Relaxed structures from a DFT study of these cases:
- a layer of atomic N on the Mo(110) surface; 5.3 N atoms/nm²
- subsurface interstitial N under the Mo(110) surface
- inward diffusion of N at the Mo(110) surface
- outward diffusion of N at the Mo(110) surface
- the transition state for diffusion of N into the Mo(110) surface

They can include metastable forms, forms that only their symmetry keeps from distorting, and reference structures, such as a clean host or a free molecule. Many lattices were held, and may come from another functional. Learned potentials proposed many of the starting structures, and made any amorphous part.

A slab (48 Mo and 3 N atoms), relaxed in rev-vdW-DF2 with the first 16 atoms held:
51
Lattice="7.7127 0 0 -2.5709 7.2716 0 0 0 24.6" pbc="T T F"
Mo 0 0 5.5
Mo 2.571 0.909 5.5
Mo 5.142 1.818 5.5
Mo 0 2.727 5.5
Mo 2.571 3.636 5.5
Mo 5.142 4.545 5.5
Mo 0 5.454 5.5
Mo 2.571 6.363 5.5
Mo 3.856 0 7.727
Mo 6.427 0.909 7.727
Mo 1.286 1.818 7.727
Mo 3.856 2.727 7.727
Mo -1.286 3.636 7.727
Mo 1.286 4.545 7.727
Mo 3.856 5.454 7.727
Mo -1.286 6.363 7.727
Mo 2.567 0.912 9.955
Mo 5.14 1.815 9.963
Mo -0.002 2.724 9.958
Mo 2.571 3.636 9.962
Mo 5.144 4.543 9.953
Mo 0.003 5.454 9.957
Mo 2.571 6.364 9.952
Mo 5.141 7.269 9.96
Mo 3.849 0 12.182
Mo 6.423 0.913 12.205
Mo 1.289 1.812 12.19
Mo 3.863 2.726 12.164
Mo -1.285 3.639 12.175
Mo 1.277 4.546 12.187
Mo 3.858 5.449 12.187
Mo -1.286 6.366 12.168
Mo 2.548 0.943 14.38
Mo 5.157 1.804 14.423
Mo 2.581 3.644 14.432
Mo 5.178 4.518 14.364
Mo -0.003 5.473 14.43
Mo 2.562 6.365 14.4
Mo 0.007 2.749 14.46
Mo 5.139 7.261 14.462
Mo 3.675 0.083 16.578
Mo 3.837 2.726 16.624
Mo -1.228 3.601 16.614
Mo 4.039 5.393 16.553
Mo -1.282 6.347 16.568
Mo 1.18 1.833 16.711
Mo 1.448 4.659 16.689
Mo 6.255 0.746 16.754
N 2.58 6.38 17.52
N -0.487 2.137 17.717
N 2.291 3.195 17.722

A slab (48 Mo and 3 N atoms), relaxed in rev-vdW-DF2 with the first 16 atoms held:
51
Lattice="7.7127 0 0 -2.5709 7.2716 0 0 0 24.6" pbc="T T F"
Mo 0 0 5.5
Mo 2.571 0.909 5.5
Mo 5.142 1.818 5.5
Mo 0 2.727 5.5
Mo 2.571 3.636 5.5
Mo 5.142 4.545 5.5
Mo 0 5.454 5.5
Mo 2.571 6.363 5.5
Mo 3.856 0 7.727
Mo 6.427 0.909 7.727
Mo 1.286 1.818 7.727
Mo 3.856 2.727 7.727
Mo -1.286 3.636 7.727
Mo 1.286 4.545 7.727
Mo 3.856 5.454 7.727
Mo -1.286 6.363 7.727
Mo 5.142 1.819 9.948
Mo 2.569 3.634 9.949
Mo 5.14 7.269 9.949
Mo 2.571 0.91 9.964
Mo 0.001 2.727 9.964
Mo 5.142 4.546 9.964
Mo 0.001 5.456 9.951
Mo 2.572 6.363 9.964
Mo 3.856 0 12.175
Mo 6.425 0.913 12.191
Mo 1.281 1.812 12.181
Mo 3.861 2.727 12.191
Mo -1.28 3.643 12.17
Mo 1.28 4.545 12.188
Mo 3.852 5.448 12.182
Mo -1.284 6.358 12.188
Mo 2.568 0.896 14.445
Mo 5.162 1.842 14.353
Mo 2.569 3.612 14.401
Mo 0.005 5.466 14.384
Mo 2.558 6.356 14.448
Mo 5.12 7.265 14.406
Mo 0 2.747 14.451
Mo 5.158 4.551 14.454
Mo 3.938 0.119 16.539
Mo 6.39 3.581 16.54
Mo 6.462 0.912 16.613
Mo 1.287 1.806 16.566
Mo 3.857 2.752 16.609
Mo 3.831 5.432 16.567
Mo 1.273 4.569 16.77
Mo -1.277 6.372 16.778
N 2.236 3.152 17.722
N 0.437 6.092 17.706
N 4.771 6.77 17.728

A slab (48 Mo and 3 N atoms), relaxed in rev-vdW-DF2 with the first 16 atoms held:
51
Lattice="7.7127 0 0 -2.5709 7.2716 0 0 0 24.6" pbc="T T F"
Mo 0 0 5.5
Mo 2.571 0.909 5.5
Mo 5.142 1.818 5.5
Mo 0 2.727 5.5
Mo 2.571 3.636 5.5
Mo 5.142 4.545 5.5
Mo 0 5.454 5.5
Mo 2.571 6.363 5.5
Mo 3.856 0 7.727
Mo 6.427 0.909 7.727
Mo 1.286 1.818 7.727
Mo 3.856 2.727 7.727
Mo -1.286 3.636 7.727
Mo 1.286 4.545 7.727
Mo 3.856 5.454 7.727
Mo -1.286 6.363 7.727
Mo 0.003 2.724 9.947
Mo 5.141 4.546 9.946
Mo 2.572 0.908 9.954
Mo 5.141 1.821 9.964
Mo 2.574 3.637 9.966
Mo 0.001 5.452 9.962
Mo 2.566 6.364 9.953
Mo 5.14 7.268 9.962
Mo 3.856 0.005 12.184
Mo 6.417 0.904 12.172
Mo 1.29 1.814 12.18
Mo 3.855 2.726 12.188
Mo 6.424 3.636 12.19
Mo 1.286 4.545 12.175
Mo 3.858 5.457 12.185
Mo -1.285 6.369 12.18
Mo 0.02 2.697 14.342
Mo 2.556 0.919 14.42
Mo 5.152 4.555 14.374
Mo 0.005 5.466 14.438
Mo 2.541 6.382 14.402
Mo 5.122 7.26 14.443
Mo 5.14 1.831 14.48
Mo 2.595 3.645 14.462
Mo 1.261 4.479 16.534
Mo 6.471 1.006 16.556
Mo 1.342 1.769 16.607
Mo -1.109 3.535 16.578
Mo -1.389 6.216 16.56
Mo 4.017 2.989 16.74
Mo 3.631 5.659 16.717
Mo 3.772 0.09 16.782
N 5.168 4.618 17.456
N 2.978 1.625 17.696
N 1.979 5.906 17.777

A slab (48 Mo and 3 N atoms), relaxed in rev-vdW-DF2 with the first 16 atoms held:
51
Lattice="7.7127 0 0 -2.5709 7.2716 0 0 0 24.6" pbc="T T F"
Mo 0 0 5.5
Mo 2.571 0.909 5.5
Mo 5.142 1.818 5.5
Mo 0 2.727 5.5
Mo 2.571 3.636 5.5
Mo 5.142 4.545 5.5
Mo 0 5.454 5.5
Mo 2.571 6.363 5.5
Mo 3.856 0 7.727
Mo 6.427 0.909 7.727
Mo 1.286 1.818 7.727
Mo 3.856 2.727 7.727
Mo -1.286 3.636 7.727
Mo 1.286 4.545 7.727
Mo 3.856 5.454 7.727
Mo -1.286 6.363 7.727
Mo 5.143 4.54 9.948
Mo 2.568 6.362 9.947
Mo 2.575 0.912 9.957
Mo 5.141 1.827 9.964
Mo 0.006 2.731 9.954
Mo 2.571 3.63 9.964
Mo 0.002 5.449 9.963
Mo 5.139 7.266 9.957
Mo 3.852 0.007 12.188
Mo 6.415 0.926 12.15
Mo 1.289 1.821 12.186
Mo 3.845 2.726 12.21
Mo -1.277 3.634 12.208
Mo 1.294 4.542 12.193
Mo 3.838 5.426 12.162
Mo -1.268 6.357 12.167
Mo 5.043 7.168 14.255
Mo 0.086 2.713 14.44
Mo 5.182 4.532 14.419
Mo 0.019 5.456 14.448
Mo 2.512 6.417 14.371
Mo 2.557 0.945 14.524
Mo 5.151 1.848 14.471
Mo 2.625 3.674 14.514
N 0.707 0.968 15.748
Mo 6.481 1.025 16.528
Mo 1.373 4.676 16.606
Mo 3.72 5.695 16.611
Mo -1.359 6.315 16.573
Mo 3.828 0.159 16.72
Mo -0.934 3.617 16.727
Mo 4.238 3.08 16.857
Mo 1.633 2.107 17.003
N 5.297 4.745 17.492
N 3.301 1.657 17.879

A slab (48 Mo and 3 N atoms), relaxed in rev-vdW-DF2 with the first 16 atoms held:
51
Lattice="7.7127 0 0 -2.5709 7.2716 0 0 0 24.6" pbc="T T F"
Mo 0 0 5.5
Mo 2.571 0.909 5.5
Mo 5.142 1.818 5.5
Mo 0 2.727 5.5
Mo 2.571 3.636 5.5
Mo 5.142 4.545 5.5
Mo 0 5.454 5.5
Mo 2.571 6.363 5.5
Mo 3.856 0 7.727
Mo 6.427 0.909 7.727
Mo 1.286 1.818 7.727
Mo 3.856 2.727 7.727
Mo -1.286 3.636 7.727
Mo 1.286 4.545 7.727
Mo 3.856 5.454 7.727
Mo -1.286 6.363 7.727
Mo 0.005 2.724 9.948
Mo 2.579 0.905 9.957
Mo 5.137 1.817 9.968
Mo 2.574 3.638 9.958
Mo 5.139 4.546 9.955
Mo -0.002 5.453 9.956
Mo 2.576 6.372 9.952
Mo 5.14 7.266 9.962
Mo 1.303 4.567 12.134
Mo 6.428 0.91 12.181
Mo 1.294 1.81 12.163
Mo 3.864 2.716 12.209
Mo 6.416 3.636 12.182
Mo 3.85 5.454 12.203
Mo -1.298 6.365 12.201
Mo 1.287 7.265 12.197
Mo 0.095 2.807 14.242
Mo 2.552 0.899 14.448
Mo 5.143 4.515 14.421
Mo 2.509 6.332 14.374
Mo 2.596 3.616 14.466
Mo -0.039 5.445 14.452
Mo 5.086 7.25 14.508
Mo 5.143 1.761 14.564
N 7.005 1.599 15.655
Mo 1.228 4.504 16.546
Mo 1.26 1.715 16.636
Mo -1.186 3.423 16.609
Mo 3.664 5.503 16.639
Mo -1.449 6.079 16.666
Mo 1.14 7.262 16.676
Mo 3.887 2.837 16.813
Mo 6.16 0.597 17.09
N 5.128 4.442 17.543
N 2.82 1.422 17.732

A slab (48 Mo and 3 N atoms), relaxed in rev-vdW-DF2 with the first 16 atoms held:
51
Lattice="7.7127 0 0 -2.5709 7.2716 0 0 0 24.6" pbc="T T F"
Mo 0 0 5.5
Mo 2.571 0.909 5.5
Mo 5.142 1.818 5.5
Mo 0 2.727 5.5
Mo 2.571 3.636 5.5
Mo 5.142 4.545 5.5
Mo 0 5.454 5.5
Mo 2.571 6.363 5.5
Mo 3.856 0 7.727
Mo 6.427 0.909 7.727
Mo 1.286 1.818 7.727
Mo 3.856 2.727 7.727
Mo -1.286 3.636 7.727
Mo 1.286 4.545 7.727
Mo 3.856 5.454 7.727
Mo -1.286 6.363 7.727
Mo 2.569 0.909 9.945
Mo 5.141 4.545 9.943
Mo 7.706 0 9.966
Mo 5.141 1.821 9.97
Mo 0 2.723 9.96
Mo 2.571 3.641 9.961
Mo 0.004 5.445 9.955
Mo 2.57 6.367 9.958
Mo 6.416 0.911 12.213
Mo 1.296 1.82 12.174
Mo 3.838 2.744 12.174
Mo 6.422 3.638 12.19
Mo 1.287 4.545 12.175
Mo 3.863 5.449 12.19
Mo -1.26 6.341 12.155
Mo 1.275 7.269 12.172
Mo 2.555 0.886 14.438
N 6.396 0.93 14.38
Mo -0.009 2.661 14.36
Mo 5.145 4.554 14.428
Mo 2.575 6.442 14.368
Mo 2.513 3.699 14.49
Mo 0.084 5.381 14.473
Mo -2.295 7.068 14.47
Mo 4.811 2.043 14.595
Mo 6.447 0.934 16.474
Mo 1.379 1.767 16.649
Mo -1.07 3.537 16.646
Mo 1.346 4.529 16.597
Mo 3.721 5.596 16.634
Mo 3.789 0.048 16.687
Mo -1.324 6.182 16.669
Mo 4.027 2.983 16.919
N 5.204 4.604 17.574
N 2.996 1.495 17.727

A slab (48 Mo and 3 N atoms), relaxed in rev-vdW-DF2 with the first 16 atoms held:
51
Lattice="7.7127 0 0 -2.5709 7.2716 0 0 0 24.6" pbc="T T F"
Mo 0 0 5.5
Mo 2.571 0.909 5.5
Mo 5.142 1.818 5.5
Mo 0 2.727 5.5
Mo 2.571 3.636 5.5
Mo 5.142 4.545 5.5
Mo 0 5.454 5.5
Mo 2.571 6.363 5.5
Mo 3.856 0 7.727
Mo 6.427 0.909 7.727
Mo 1.286 1.818 7.727
Mo 3.856 2.727 7.727
Mo -1.286 3.636 7.727
Mo 1.286 4.545 7.727
Mo 3.856 5.454 7.727
Mo -1.286 6.363 7.727
Mo 0.007 2.725 9.95
Mo 2.568 6.36 9.95
Mo 2.575 0.91 9.956
Mo 5.141 1.818 9.965
Mo 2.57 3.634 9.967
Mo 5.143 4.546 9.951
Mo 0 5.45 9.958
Mo -2.57 7.27 9.961
Mo 6.428 0.896 12.159
Mo 1.285 1.824 12.195
Mo 3.848 2.728 12.182
Mo 6.427 3.63 12.193
Mo 1.29 4.532 12.186
Mo 3.84 5.456 12.193
Mo -1.273 6.379 12.171
Mo 1.285 7.259 12.19
Mo 5.186 4.646 14.337
Mo 2.513 0.857 14.443
Mo 5.125 1.766 14.434
Mo 0.005 2.713 14.368
Mo 2.536 6.352 14.386
Mo 7.677 0.014 14.458
Mo 0.024 5.425 14.474
Mo 2.598 3.584 14.568
N 4.444 3.232 15.589
Mo 6.355 0.902 16.636
Mo 6.402 3.52 16.58
Mo 1.245 4.536 16.609
Mo -1.428 6.226 16.625
Mo 3.721 0.1 16.676
Mo 1.248 1.798 16.664
Mo 3.656 5.683 16.691
Mo 3.766 3.1 17.384
N 5.149 4.724 17.684
N 2.799 1.416 17.817

A slab (48 Mo and 3 N atoms), relaxed in rev-vdW-DF2 with the first 16 atoms held:
51
Lattice="7.7127 0 0 -2.5709 7.2716 0 0 0 24.6" pbc="T T F"
Mo 0 0 5.5
Mo 2.571 0.909 5.5
Mo 5.142 1.818 5.5
Mo 0 2.727 5.5
Mo 2.571 3.636 5.5
Mo 5.142 4.545 5.5
Mo 0 5.454 5.5
Mo 2.571 6.363 5.5
Mo 3.856 0 7.727
Mo 6.427 0.909 7.727
Mo 1.286 1.818 7.727
Mo 3.856 2.727 7.727
Mo -1.286 3.636 7.727
Mo 1.286 4.545 7.727
Mo 3.856 5.454 7.727
Mo -1.286 6.363 7.727
Mo 2.562 0.924 9.937
Mo -0.028 5.415 9.933
Mo 2.585 6.361 9.933
Mo 0 0.011 9.974
Mo 5.146 1.828 9.965
Mo 0.004 2.733 9.974
Mo 2.587 3.645 9.975
Mo 5.149 4.548 9.969
Mo 1.197 7.134 11.997
Mo 6.415 0.975 12.236
Mo 1.302 1.845 12.199
Mo 3.918 2.743 12.244
Mo -1.243 3.691 12.249
Mo 1.336 4.54 12.195
Mo 3.888 5.483 12.222
Mo -1.295 6.397 12.206
N 4.582 1.048 13.361
Mo 2.678 0.963 14.438
Mo 0.138 2.799 14.45
Mo 2.6 6.522 14.383
Mo 0.077 0.128 14.525
Mo 5.201 4.694 14.484
Mo 0.076 5.513 14.488
Mo 2.669 3.748 14.553
Mo 5.304 2.104 14.876
Mo 1.466 4.672 16.619
Mo -1.248 6.33 16.631
Mo 3.9 0.173 16.702
Mo 1.516 1.887 16.683
Mo 3.813 5.737 16.654
Mo 6.636 1.071 16.753
Mo -0.893 3.674 16.771
Mo 4.177 3.132 16.999
N 5.346 4.77 17.601
N 3.136 1.633 17.765

A slab (48 Mo and 3 N atoms), relaxed in rev-vdW-DF2 with the first 16 atoms held:
51
Lattice="7.7127 0 0 -2.5709 7.2716 0 0 0 24.6" pbc="T T F"
Mo 0 0 5.5
Mo 2.571 0.909 5.5
Mo 5.142 1.818 5.5
Mo 0 2.727 5.5
Mo 2.571 3.636 5.5
Mo 5.142 4.545 5.5
Mo 0 5.454 5.5
Mo 2.571 6.363 5.5
Mo 3.856 0 7.727
Mo 6.427 0.909 7.727
Mo 1.286 1.818 7.727
Mo 3.856 2.727 7.727
Mo -1.286 3.636 7.727
Mo 1.286 4.545 7.727
Mo 3.856 5.454 7.727
Mo -1.286 6.363 7.727
Mo 2.546 0.928 9.929
Mo 5.168 4.527 9.931
Mo 5.139 1.827 9.965
Mo 0.001 2.726 9.963
Mo 2.581 3.627 9.969
Mo -0.008 5.453 9.961
Mo 2.572 6.362 9.999
Mo -2.563 7.266 9.964
Mo 3.575 0.202 12.199
Mo 6.4 0.868 12.192
Mo 1.214 1.867 12.202
Mo 3.859 2.724 12.225
Mo -1.202 3.582 12.207
Mo 1.32 4.589 12.193
Mo 4.148 5.252 12.236
Mo -1.279 6.365 12.22
N 2.577 6.361 12.182
Mo 0.036 2.696 14.401
Mo 2.549 6.372 14.365
Mo 2.554 0.908 14.515
Mo 5.151 1.83 14.513
Mo 2.594 3.63 14.519
Mo 5.172 4.524 14.485
Mo 0.007 5.432 14.49
Mo -2.568 7.264 14.491
Mo 6.409 0.931 16.59
Mo -1.084 3.509 16.648
Mo 1.32 4.557 16.588
Mo 3.697 5.593 16.636
Mo -1.402 6.197 16.643
Mo 3.783 0.044 16.677
Mo 1.353 1.773 16.683
Mo 4.01 2.939 16.845
N 5.17 4.552 17.55
N 2.989 1.498 17.745

A slab (48 Mo and 3 N atoms), relaxed in rev-vdW-DF2 with the first 16 atoms held:
51
Lattice="7.7127 0 0 -2.5709 7.2716 0 0 0 24.6" pbc="T T F"
Mo 0 0 5.5
Mo 2.571 0.909 5.5
Mo 5.142 1.818 5.5
Mo 0 2.727 5.5
Mo 2.571 3.636 5.5
Mo 5.142 4.545 5.5
Mo 0 5.454 5.5
Mo 2.571 6.363 5.5
Mo 3.856 0 7.727
Mo 6.427 0.909 7.727
Mo 1.286 1.818 7.727
Mo 3.856 2.727 7.727
Mo -1.286 3.636 7.727
Mo 1.286 4.545 7.727
Mo 3.856 5.454 7.727
Mo -1.286 6.363 7.727
Mo 0.035 2.704 9.925
Mo 2.538 6.388 9.925
Mo 7.705 0.004 9.964
Mo 2.571 0.909 9.964
Mo 5.146 1.818 9.966
Mo 2.57 3.64 9.966
Mo 5.142 4.545 9.997
Mo 0.006 5.448 9.964
Mo 3.785 0.052 12.205
Mo 6.424 0.917 12.196
Mo 1.358 1.768 12.205
Mo 3.888 2.772 12.226
Mo -0.995 3.444 12.194
Mo 1.294 4.544 12.196
Mo 3.579 5.663 12.194
Mo -1.313 6.323 12.215
N 5.139 4.541 12.265
Mo 0.062 2.678 14.439
Mo 5.146 4.551 14.392
Mo 2.504 6.404 14.439
Mo 7.684 0.009 14.486
Mo 2.562 0.897 14.471
Mo 5.152 1.827 14.52
Mo 2.576 3.648 14.52
Mo 0.018 5.43 14.486
Mo 6.417 0.935 16.613
Mo -1.084 3.511 16.649
Mo 1.313 4.544 16.613
Mo 3.672 5.602 16.649
Mo -1.411 6.185 16.594
Mo 3.776 0.054 16.673
Mo 1.363 1.76 16.673
Mo 4.009 2.942 16.81
N 5.154 4.563 17.51
N 2.993 1.506 17.737

A slab (48 Mo and 3 N atoms), relaxed in rev-vdW-DF2 with the first 16 atoms held:
51
Lattice="7.7127 0 0 -2.5709 7.2716 0 0 0 24.6" pbc="T T F"
Mo 0 0 5.5
Mo 2.571 0.909 5.5
Mo 5.142 1.818 5.5
Mo 0 2.727 5.5
Mo 2.571 3.636 5.5
Mo 5.142 4.545 5.5
Mo 0 5.454 5.5
Mo 2.571 6.363 5.5
Mo 3.856 0 7.727
Mo 6.427 0.909 7.727
Mo 1.286 1.818 7.727
Mo 3.856 2.727 7.727
Mo -1.286 3.636 7.727
Mo 1.286 4.545 7.727
Mo 3.856 5.454 7.727
Mo -1.286 6.363 7.727
Mo 5.112 1.843 9.934
Mo 0.027 5.433 9.933
Mo 7.706 0.001 10.016
Mo 2.579 0.909 9.958
Mo -0.001 2.731 9.956
Mo 2.576 3.638 9.972
Mo 5.148 4.541 9.954
Mo 2.562 6.368 9.955
N 7.71 0.005 12.226
Mo 6.136 1.118 12.187
Mo 1.256 1.771 12.206
Mo 3.78 2.782 12.219
Mo -1.28 3.639 12.216
Mo 1.362 4.491 12.187
Mo 3.897 5.501 12.221
Mo -0.997 6.163 12.205
Mo 1.289 7.27 12.203
Mo 7.697 0.013 14.434
Mo 0.022 2.712 14.413
Mo 5.144 4.543 14.449
Mo 2.537 6.39 14.405
Mo 2.575 0.895 14.481
Mo 5.131 1.853 14.548
Mo 2.586 3.645 14.506
Mo 0.035 5.42 14.513
Mo 6.43 0.931 16.602
Mo 1.34 4.534 16.597
Mo 3.71 5.599 16.628
Mo -1.405 6.198 16.61
Mo 3.804 0.052 16.679
Mo 1.374 1.741 16.662
Mo -1.063 3.516 16.673
Mo 4.029 2.967 16.841
N 5.184 4.573 17.557
N 3.01 1.512 17.726

A slab (48 Mo and 3 N atoms), relaxed in rev-vdW-DF2 with the first 16 atoms held:
51
Lattice="7.7127 0 0 -2.5709 7.2716 0 0 0 24.6" pbc="T T F"
Mo 0 0 5.5
Mo 2.571 0.909 5.5
Mo 5.142 1.818 5.5
Mo 0 2.727 5.5
Mo 2.571 3.636 5.5
Mo 5.142 4.545 5.5
Mo 0 5.454 5.5
Mo 2.571 6.363 5.5
Mo 3.856 0 7.727
Mo 6.427 0.909 7.727
Mo 1.286 1.818 7.727
Mo 3.856 2.727 7.727
Mo -1.286 3.636 7.727
Mo 1.286 4.545 7.727
Mo 3.856 5.454 7.727
Mo -1.286 6.363 7.727
Mo 0.003 2.725 9.945
Mo 2.578 0.905 9.958
Mo 5.14 1.821 9.957
Mo 2.578 3.641 9.966
Mo 5.14 4.55 9.954
Mo 0 5.459 9.963
Mo 2.565 6.354 9.953
Mo 5.138 7.269 9.956
Mo 6.408 0.882 12.139
Mo 3.868 0 12.192
Mo 1.299 1.818 12.154
Mo 3.854 2.736 12.211
Mo 6.42 3.646 12.172
Mo 1.288 4.542 12.185
Mo 3.857 5.459 12.211
Mo -1.27 6.36 12.206
Mo -0.059 2.63 14.221
Mo 2.561 0.9 14.427
Mo 5.16 4.566 14.427
Mo 2.56 6.411 14.397
Mo 0.011 0.006 14.453
Mo 5.133 1.866 14.474
Mo 2.598 3.662 14.548
Mo 0.051 5.45 14.516
N 0.868 3.665 15.713
Mo 6.448 0.994 16.565
Mo 1.415 1.888 16.628
Mo -1.035 3.588 16.604
Mo 3.764 5.653 16.642
Mo -1.348 6.277 16.622
Mo 3.812 0.169 16.658
Mo 4.088 3.036 16.856
Mo 1.442 4.974 17.063
N 5.265 4.611 17.544
N 2.985 1.605 17.721

A slab (48 Mo and 3 N atoms), relaxed in rev-vdW-DF2 with the first 16 atoms held:
51
Lattice="7.7127 0 0 -2.5709 7.2716 0 0 0 24.6" pbc="T T F"
Mo 0 0 5.5
Mo 2.571 0.909 5.5
Mo 5.142 1.818 5.5
Mo 0 2.727 5.5
Mo 2.571 3.636 5.5
Mo 5.142 4.545 5.5
Mo 0 5.454 5.5
Mo 2.571 6.363 5.5
Mo 3.856 0 7.727
Mo 6.427 0.909 7.727
Mo 1.286 1.818 7.727
Mo 3.856 2.727 7.727
Mo -1.286 3.636 7.727
Mo 1.286 4.545 7.727
Mo 3.856 5.454 7.727
Mo -1.286 6.363 7.727
Mo 0.002 2.727 9.949
Mo 5.14 4.547 9.945
Mo 2.568 0.907 9.958
Mo 5.142 1.821 9.963
Mo 2.57 3.64 9.962
Mo 0.005 5.459 9.965
Mo 2.564 6.359 9.953
Mo -2.567 7.265 9.958
Mo 6.43 0.895 12.154
Mo 1.295 1.807 12.193
Mo 3.84 2.732 12.177
Mo -1.26 3.661 12.16
Mo 1.286 4.542 12.19
Mo 3.849 5.454 12.202
Mo -1.276 6.363 12.199
Mo 1.287 7.268 12.196
Mo 5.225 1.937 14.288
Mo 0.054 2.662 14.376
Mo 5.099 4.57 14.391
Mo 5.12 7.251 14.442
Mo 2.565 0.856 14.539
Mo 2.573 3.619 14.474
Mo -0.025 5.387 14.472
Mo 2.459 6.373 14.463
N 4.412 0.804 15.722
Mo 6.401 0.806 16.52
Mo -1.137 3.431 16.587
Mo 1.251 4.408 16.618
Mo -1.525 6.085 16.633
Mo 1.284 1.714 16.713
Mo 3.553 5.466 16.708
Mo 3.961 2.742 16.76
Mo 0.895 7.052 17.073
N 5.027 4.399 17.471
N 2.879 1.444 17.884

A slab (48 Mo and 3 N atoms), relaxed in rev-vdW-DF2 with the first 16 atoms held:
51
Lattice="7.7127 0 0 -2.5709 7.2716 0 0 0 24.6" pbc="T T F"
Mo 0 0 5.5
Mo 2.571 0.909 5.5
Mo 5.142 1.818 5.5
Mo 0 2.727 5.5
Mo 2.571 3.636 5.5
Mo 5.142 4.545 5.5
Mo 0 5.454 5.5
Mo 2.571 6.363 5.5
Mo 3.856 0 7.727
Mo 6.427 0.909 7.727
Mo 1.286 1.818 7.727
Mo 3.856 2.727 7.727
Mo -1.286 3.636 7.727
Mo 1.286 4.545 7.727
Mo 3.856 5.454 7.727
Mo -1.286 6.363 7.727
Mo 2.589 0.903 9.93
Mo -0.011 2.744 9.933
Mo 5.12 7.237 9.93
Mo 5.142 1.826 9.974
Mo 2.577 3.634 9.97
Mo 5.143 4.552 9.978
Mo 0.016 5.456 9.973
Mo 2.582 6.363 9.973
Mo 1.189 1.676 12.007
Mo 3.875 0.022 12.204
Mo 6.406 0.954 12.192
Mo -1.271 3.657 12.198
Mo 1.348 4.566 12.239
Mo 3.893 5.509 12.233
Mo -1.244 6.362 12.209
Mo 3.852 2.785 12.255
N 2.017 2.824 13.378
Mo 2.603 1.043 14.432
Mo 0.108 2.842 14.393
Mo 2.649 6.493 14.439
Mo 0.043 0.104 14.48
Mo 5.287 4.665 14.497
Mo 0.111 5.569 14.535
Mo 5.209 1.929 14.557
Mo 2.775 3.889 14.856
Mo 6.474 1.071 16.623
Mo -1.1 6.708 16.623
Mo 4.105 0.007 16.701
Mo 1.152 2.082 16.71
Mo -1.295 3.814 16.696
Mo 1.301 4.693 16.735
Mo 4.061 5.594 16.757
Mo 3.761 2.631 16.945
N 2.597 0.994 17.6
N 4.797 4.105 17.78

A slab (48 Mo and 3 N atoms), relaxed in rev-vdW-DF2 with the first 16 atoms held:
51
Lattice="7.7127 0 0 -2.5709 7.2716 0 0 0 24.6" pbc="T T F"
Mo 0 0 5.5
Mo 2.571 0.909 5.5
Mo 5.142 1.818 5.5
Mo 0 2.727 5.5
Mo 2.571 3.636 5.5
Mo 5.142 4.545 5.5
Mo 0 5.454 5.5
Mo 2.571 6.363 5.5
Mo 3.856 0 7.727
Mo 6.427 0.909 7.727
Mo 1.286 1.818 7.727
Mo 3.856 2.727 7.727
Mo -1.286 3.636 7.727
Mo 1.286 4.545 7.727
Mo 3.856 5.454 7.727
Mo -1.286 6.363 7.727
Mo 5.135 4.55 9.947
Mo 0.004 5.459 9.949
Mo 2.578 6.358 9.944
Mo 0.004 0.007 9.973
Mo 2.568 0.91 9.955
Mo 5.137 1.815 9.952
Mo 0.004 2.723 9.952
Mo 2.567 3.627 9.976
Mo 6.392 3.659 12.138
Mo 6.421 0.913 12.17
Mo 1.286 1.823 12.237
Mo 3.867 2.723 12.196
Mo 1.281 4.547 12.164
Mo 3.854 5.455 12.191
Mo -1.283 6.356 12.188
Mo 1.316 7.249 12.172
Mo -0.319 2.934 14.345
Mo 2.854 0.681 14.434
N 1.29 1.839 14.409
Mo 2.67 6.299 14.397
Mo 0.027 0.037 14.469
Mo 5.129 1.806 14.503
Mo 2.559 3.583 14.495
Mo 5.088 4.607 14.483
Mo 0.03 5.434 14.462
Mo 1.159 1.894 16.48
Mo 6.41 0.9 16.587
Mo 1.325 4.513 16.581
Mo -1.13 6.469 16.632
Mo 6.383 3.725 16.712
Mo 3.956 5.383 16.675
Mo 1.516 7.08 16.699
Mo 3.745 2.478 16.847
N 2.552 0.874 17.512
N 4.719 3.916 17.755
